Relaxed crystal structures

Sr2Ca2In2N (I41/amd), relaxed in r2SCAN:
{"group": "I4_1/amd", "origin": 2, "cell": {"a": 5.199, "c": 28.493}, "sites": [["Sr", "8e", 0, 0.25, 0.1266], ["Ca", "8e", 0, 0.25, 0.7928], ["In", "8e", 0, 0.25, 0.2829], ["N", "4a", 0, 0.75, 0.125]]}

Sr2Ca2N3 (C2/m), relaxed in r2SCAN:
{"group": "C2/m", "cell": {"a": 12.556, "b": 3.753, "c": 6.448, "beta": 106.85}, "sites": [["Sr", "4i", 0.1236, 0, 0.3778], ["Ca", "4i", 0.3369, 0, 0.1603], ["N", "4i", 0.2663, 0, 0.7693], ["N", "2d", 0.5, 0, 0.5]]}

Sr3N2 (Ia-3), relaxed in r2SCANh:
{"group": "Ia-3", "cell": {"a": 12.245}, "sites": [["Sr", "48e", 0.0951, 0.1394, 0.6332], ["N", "8a", 0, 0, 0], ["N", "24d", 0.2928, 0, 0.25]]}
